Relaxed structures from a DFT study of SiCl3OH adsorbed on Si-terminated tetragonal WSi2(112)

They can include metastable forms and reference structures, such as a clean host or a free molecule. Learned potentials proposed many of the starting structures, and made any amorphous part.

A slab (Cl3HOSi61W24), relaxed in rev-vdW-DF2 with the first 48 atoms held:
90
Lattice="12.8777 0 0 -3.2607 9.6582 0 0 0 27.5" pbc="T T F"
Si 3.079 3.092 6
Si 9.518 3.092 6
Si -0.154 6.311 6
Si 6.285 6.311 6
Si 3.051 9.531 6
Si 9.49 9.531 6
Si 5.51 2.3 6.67
Si 11.949 2.3 6.67
Si 2.276 5.519 6.67
Si 8.715 5.519 6.67
Si -0.957 8.739 6.67
Si 5.482 8.739 6.67
W 1.479 1.485 7.322
W 7.918 1.485 7.322
W 4.685 4.705 7.322
W 11.124 4.705 7.322
W 1.451 7.924 7.322
W 7.89 7.924 7.322
Si 3.887 0.671 7.973
Si 10.326 0.671 7.973
Si 0.654 3.89 7.973
Si 7.093 3.89 7.973
Si 3.86 7.109 7.973
Si 10.299 7.109 7.973
Si 3.085 3.098 8.643
Si 9.524 3.098 8.643
Si -0.148 6.317 8.643
Si 6.29 6.317 8.643
Si 3.057 9.537 8.643
Si 9.496 9.537 8.643
W 5.493 2.283 9.294
W 11.932 2.283 9.294
W 2.26 5.503 9.294
W 8.699 5.503 9.294
W -0.973 8.722 9.294
W 5.465 8.722 9.294
Si 1.462 1.468 9.946
Si 7.901 1.468 9.946
Si 4.668 4.688 9.946
Si 11.107 4.688 9.946
Si 1.435 7.907 9.946
Si 7.874 7.907 9.946
Si 3.893 0.676 10.616
Si 10.332 0.676 10.616
Si 0.66 3.896 10.616
Si 7.099 3.896 10.616
Si 3.866 7.115 10.616
Si 10.304 7.115 10.616
W 3.076 3.09 11.273
W 9.516 3.091 11.27
W -0.157 6.311 11.27
W 6.282 6.309 11.269
W 3.048 9.529 11.269
W 9.488 9.529 11.269
Si 5.513 2.29 11.871
Si 11.945 2.296 11.881
Si 2.273 5.517 11.88
Si 8.715 5.516 11.879
Si -0.957 8.735 11.878
Si 5.481 8.735 11.881
Si 1.448 1.468 12.759
Si 7.887 1.468 12.779
Si 4.655 4.694 12.755
Si 11.095 4.69 12.771
Si 1.423 7.909 12.772
Si 7.861 7.909 12.77
W 3.92 0.703 13.181
W 10.359 0.7 13.177
W 0.686 3.92 13.177
W 7.129 3.923 13.174
W 3.895 7.137 13.173
W 10.332 7.14 13.178
Si 3.036 3.098 13.89
Si 9.489 3.099 13.887
Si -0.18 6.32 13.887
Si 6.253 6.319 13.886
Si 3.019 9.534 13.885
Si 9.459 9.541 13.884
Si 5.429 2.512 14.361
Si 11.899 2.457 14.392
Si 2.234 5.672 14.387
Si 8.66 5.683 14.388
Si -1.019 8.898 14.379
Si 5.421 8.903 14.39
H 3.539 0.705 16.225
O 3.747 0.988 17.146
Cl 1.915 7.966 17.327
Cl 6.778 1.2 17.445
Si 4.997 0.272 17.891
Cl 4.688 0.411 19.893

A slab (Cl3HOSi61W24), relaxed in rev-vdW-DF2 with the first 48 atoms held:
90
Lattice="12.8777 0 0 -3.2607 9.6582 0 0 0 27.5" pbc="T T F"
Si 3.079 3.092 6
Si 9.518 3.092 6
Si -0.154 6.311 6
Si 6.285 6.311 6
Si 3.051 9.531 6
Si 9.49 9.531 6
Si 5.51 2.3 6.67
Si 11.949 2.3 6.67
Si 2.276 5.519 6.67
Si 8.715 5.519 6.67
Si -0.957 8.739 6.67
Si 5.482 8.739 6.67
W 1.479 1.485 7.322
W 7.918 1.485 7.322
W 4.685 4.705 7.322
W 11.124 4.705 7.322
W 1.451 7.924 7.322
W 7.89 7.924 7.322
Si 3.887 0.671 7.973
Si 10.326 0.671 7.973
Si 0.654 3.89 7.973
Si 7.093 3.89 7.973
Si 3.86 7.109 7.973
Si 10.299 7.109 7.973
Si 3.085 3.098 8.643
Si 9.524 3.098 8.643
Si -0.148 6.317 8.643
Si 6.29 6.317 8.643
Si 3.057 9.537 8.643
Si 9.496 9.537 8.643
W 5.493 2.283 9.294
W 11.932 2.283 9.294
W 2.26 5.503 9.294
W 8.699 5.503 9.294
W -0.973 8.722 9.294
W 5.465 8.722 9.294
Si 1.462 1.468 9.946
Si 7.901 1.468 9.946
Si 4.668 4.688 9.946
Si 11.107 4.688 9.946
Si 1.435 7.907 9.946
Si 7.874 7.907 9.946
Si 3.893 0.676 10.616
Si 10.332 0.676 10.616
Si 0.66 3.896 10.616
Si 7.099 3.896 10.616
Si 3.866 7.115 10.616
Si 10.304 7.115 10.616
W 3.076 3.088 11.274
W 9.515 3.09 11.273
W -0.156 6.307 11.273
W 6.282 6.308 11.272
W 3.049 9.527 11.272
W 9.489 9.527 11.276
Si 5.505 2.297 11.881
Si 11.939 2.305 11.861
Si 2.268 5.522 11.879
Si 8.709 5.518 11.881
Si -0.96 8.735 11.881
Si 5.475 8.738 11.88
Si 1.474 1.45 12.746
Si 7.904 1.453 12.762
Si 4.676 4.671 12.75
Si 11.107 4.673 12.758
Si 1.442 7.891 12.765
Si 7.876 7.891 12.757
W 3.919 0.705 13.178
W 10.356 0.703 13.175
W 0.685 3.926 13.182
W 7.123 3.924 13.18
W 3.893 7.144 13.179
W 10.329 7.142 13.179
Si 3.085 3.033 13.895
Si 9.526 3.042 13.894
Si -0.148 6.266 13.887
Si 6.295 6.264 13.89
Si 3.062 9.486 13.89
Si 9.499 9.47 13.897
Si -0.686 2.17 14.328
Si 5.721 2.206 14.386
Si 2.545 5.392 14.375
Si 8.937 5.417 14.386
Si -0.727 8.633 14.386
Si 5.708 8.639 14.381
H 0.242 4.311 16.105
O 0.335 4.369 17.084
Cl 2.109 1.884 17.22
Cl 11.711 1.765 17.615
Si 0.49 2.962 17.875
Cl 0.701 3.397 19.845

A slab (Cl3HOSi61W24), relaxed in rev-vdW-DF2 with the first 48 atoms held:
90
Lattice="12.8777 0 0 -3.2607 9.6582 0 0 0 27.5" pbc="T T F"
Si 3.079 3.092 6
Si 9.518 3.092 6
Si -0.154 6.311 6
Si 6.285 6.311 6
Si 3.051 9.531 6
Si 9.49 9.531 6
Si 5.51 2.3 6.67
Si 11.949 2.3 6.67
Si 2.276 5.519 6.67
Si 8.715 5.519 6.67
Si -0.957 8.739 6.67
Si 5.482 8.739 6.67
W 1.479 1.485 7.322
W 7.918 1.485 7.322
W 4.685 4.705 7.322
W 11.124 4.705 7.322
W 1.451 7.924 7.322
W 7.89 7.924 7.322
Si 3.887 0.671 7.973
Si 10.326 0.671 7.973
Si 0.654 3.89 7.973
Si 7.093 3.89 7.973
Si 3.86 7.109 7.973
Si 10.299 7.109 7.973
Si 3.085 3.098 8.643
Si 9.524 3.098 8.643
Si -0.148 6.317 8.643
Si 6.29 6.317 8.643
Si 3.057 9.537 8.643
Si 9.496 9.537 8.643
W 5.493 2.283 9.294
W 11.932 2.283 9.294
W 2.26 5.503 9.294
W 8.699 5.503 9.294
W -0.973 8.722 9.294
W 5.465 8.722 9.294
Si 1.462 1.468 9.946
Si 7.901 1.468 9.946
Si 4.668 4.688 9.946
Si 11.107 4.688 9.946
Si 1.435 7.907 9.946
Si 7.874 7.907 9.946
Si 3.893 0.676 10.616
Si 10.332 0.676 10.616
Si 0.66 3.896 10.616
Si 7.099 3.896 10.616
Si 3.866 7.115 10.616
Si 10.304 7.115 10.616
W 3.075 3.088 11.271
W 9.515 3.089 11.27
W -0.156 6.307 11.272
W 6.282 6.309 11.272
W 3.05 9.528 11.271
W 9.488 9.528 11.271
Si 5.506 2.298 11.88
Si 11.941 2.301 11.873
Si 2.269 5.52 11.873
Si 8.71 5.518 11.881
Si -0.962 8.737 11.88
Si 5.477 8.739 11.879
Si 1.468 1.451 12.759
Si 7.904 1.454 12.765
Si 4.673 4.672 12.76
Si 11.108 4.672 12.758
Si 1.439 7.892 12.762
Si 7.877 7.893 12.762
W 3.92 0.703 13.177
W 10.357 0.705 13.179
W 0.685 3.924 13.182
W 7.122 3.924 13.179
W 3.892 7.145 13.176
W 10.329 7.142 13.178
Si 3.089 3.041 13.888
Si 9.525 3.05 13.888
Si -0.149 6.265 13.89
Si 6.295 6.268 13.89
Si 3.061 9.489 13.889
Si 9.505 9.48 13.887
Si -0.71 2.187 14.359
Si 5.71 2.214 14.386
Si 2.511 5.42 14.361
Si 8.925 5.428 14.387
Si -0.73 8.636 14.384
Si 5.691 8.648 14.384
H 0.299 3.954 16.181
O 0.458 4.151 17.133
Cl 1.476 1.287 17.354
Cl 3.48 3.91 17.518
Si 1.569 3.26 17.91
Cl 1.219 3.448 19.9

A slab (Cl3HOSi61W24), relaxed in rev-vdW-DF2 with the first 48 atoms held:
90
Lattice="12.8777 0 0 -3.2607 9.6582 0 0 0 27.5" pbc="T T F"
Si 3.079 3.092 6
Si 9.518 3.092 6
Si -0.154 6.311 6
Si 6.285 6.311 6
Si 3.051 9.531 6
Si 9.49 9.531 6
Si 5.51 2.3 6.67
Si 11.949 2.3 6.67
Si 2.276 5.519 6.67
Si 8.715 5.519 6.67
Si -0.957 8.739 6.67
Si 5.482 8.739 6.67
W 1.479 1.485 7.322
W 7.918 1.485 7.322
W 4.685 4.705 7.322
W 11.124 4.705 7.322
W 1.451 7.924 7.322
W 7.89 7.924 7.322
Si 3.887 0.671 7.973
Si 10.326 0.671 7.973
Si 0.654 3.89 7.973
Si 7.093 3.89 7.973
Si 3.86 7.109 7.973
Si 10.299 7.109 7.973
Si 3.085 3.098 8.643
Si 9.524 3.098 8.643
Si -0.148 6.317 8.643
Si 6.29 6.317 8.643
Si 3.057 9.537 8.643
Si 9.496 9.537 8.643
W 5.493 2.283 9.294
W 11.932 2.283 9.294
W 2.26 5.503 9.294
W 8.699 5.503 9.294
W -0.973 8.722 9.294
W 5.465 8.722 9.294
Si 1.462 1.468 9.946
Si 7.901 1.468 9.946
Si 4.668 4.688 9.946
Si 11.107 4.688 9.946
Si 1.435 7.907 9.946
Si 7.874 7.907 9.946
Si 3.893 0.676 10.616
Si 10.332 0.676 10.616
Si 0.66 3.896 10.616
Si 7.099 3.896 10.616
Si 3.866 7.115 10.616
Si 10.304 7.115 10.616
W 3.076 3.09 11.273
W 9.515 3.088 11.274
W -0.157 6.308 11.272
W 6.283 6.307 11.273
W 3.05 9.527 11.276
W 9.488 9.527 11.272
Si 5.5 2.305 11.861
Si 11.944 2.297 11.881
Si 2.27 5.518 11.881
Si 8.707 5.522 11.88
Si -0.964 8.738 11.88
Si 5.479 8.735 11.881
Si 7.913 1.451 12.746
Si 1.465 1.453 12.762
Si 4.668 4.672 12.758
Si 11.115 4.671 12.75
Si 1.437 7.891 12.757
Si 7.881 7.891 12.765
W 3.917 0.703 13.175
W 10.357 0.704 13.178
W 0.683 3.924 13.18
W 7.124 3.925 13.182
W 3.89 7.142 13.179
W 10.332 7.144 13.179
Si 3.087 3.042 13.894
Si 9.524 3.034 13.894
Si -0.144 6.265 13.89
Si 6.291 6.266 13.887
Si 3.06 9.47 13.897
Si 9.5 9.486 13.89
Si 5.753 2.17 14.328
Si -0.719 2.207 14.386
Si 2.498 5.418 14.386
Si 8.982 5.393 14.376
Si -0.731 8.64 14.381
Si 5.712 8.633 14.386
H 6.675 4.299 16.109
O 6.766 4.356 17.088
Cl 8.568 1.891 17.221
Cl 5.295 1.734 17.617
Si 6.938 2.95 17.877
Cl 7.144 3.384 19.847

A slab (Cl3HOSi61W24), relaxed in rev-vdW-DF2 with the first 48 atoms held:
90
Lattice="12.8777 0 0 -3.2607 9.6582 0 0 0 27.5" pbc="T T F"
Si 3.079 3.092 6
Si 9.518 3.092 6
Si -0.154 6.311 6
Si 6.285 6.311 6
Si 3.051 9.531 6
Si 9.49 9.531 6
Si 5.51 2.3 6.67
Si 11.949 2.3 6.67
Si 2.276 5.519 6.67
Si 8.715 5.519 6.67
Si -0.957 8.739 6.67
Si 5.482 8.739 6.67
W 1.479 1.485 7.322
W 7.918 1.485 7.322
W 4.685 4.705 7.322
W 11.124 4.705 7.322
W 1.451 7.924 7.322
W 7.89 7.924 7.322
Si 3.887 0.671 7.973
Si 10.326 0.671 7.973
Si 0.654 3.89 7.973
Si 7.093 3.89 7.973
Si 3.86 7.109 7.973
Si 10.299 7.109 7.973
Si 3.085 3.098 8.643
Si 9.524 3.098 8.643
Si -0.148 6.317 8.643
Si 6.29 6.317 8.643
Si 3.057 9.537 8.643
Si 9.496 9.537 8.643
W 5.493 2.283 9.294
W 11.932 2.283 9.294
W 2.26 5.503 9.294
W 8.699 5.503 9.294
W -0.973 8.722 9.294
W 5.465 8.722 9.294
Si 1.462 1.468 9.946
Si 7.901 1.468 9.946
Si 4.668 4.688 9.946
Si 11.107 4.688 9.946
Si 1.435 7.907 9.946
Si 7.874 7.907 9.946
Si 3.893 0.676 10.616
Si 10.332 0.676 10.616
Si 0.66 3.896 10.616
Si 7.099 3.896 10.616
Si 3.866 7.115 10.616
Si 10.304 7.115 10.616
W 3.077 3.089 11.272
W 9.516 3.088 11.273
W -0.156 6.309 11.271
W 6.282 6.308 11.271
W 3.049 9.528 11.27
W 9.487 9.527 11.271
Si 5.504 2.299 11.881
Si 11.941 2.3 11.873
Si 2.271 5.52 11.88
Si 8.71 5.518 11.88
Si -0.961 8.737 11.88
Si 5.475 8.74 11.873
Si 1.467 1.452 12.76
Si 7.902 1.453 12.759
Si 4.671 4.673 12.762
Si 11.111 4.673 12.761
Si 1.437 7.893 12.765
Si 7.879 7.89 12.759
W 3.916 0.704 13.179
W 10.357 0.704 13.182
W 0.687 3.925 13.176
W 7.124 3.923 13.178
W 3.89 7.143 13.179
W 10.331 7.142 13.177
Si 3.089 3.049 13.89
Si 9.524 3.045 13.89
Si -0.145 6.27 13.889
Si 6.299 6.262 13.887
Si 3.059 9.489 13.888
Si 9.501 9.48 13.887
Si -0.697 2.202 14.361
Si 5.718 2.209 14.387
Si 2.484 5.429 14.384
Si 8.942 5.416 14.383
Si 5.7 8.628 14.361
Si -0.758 8.653 14.385
H 9.985 0.711 16.191
O 10.155 0.914 17.14
Cl 7.906 7.706 17.349
Cl 0.3 0.667 17.517
Si 11.266 0.019 17.912
Cl 10.923 0.201 19.904
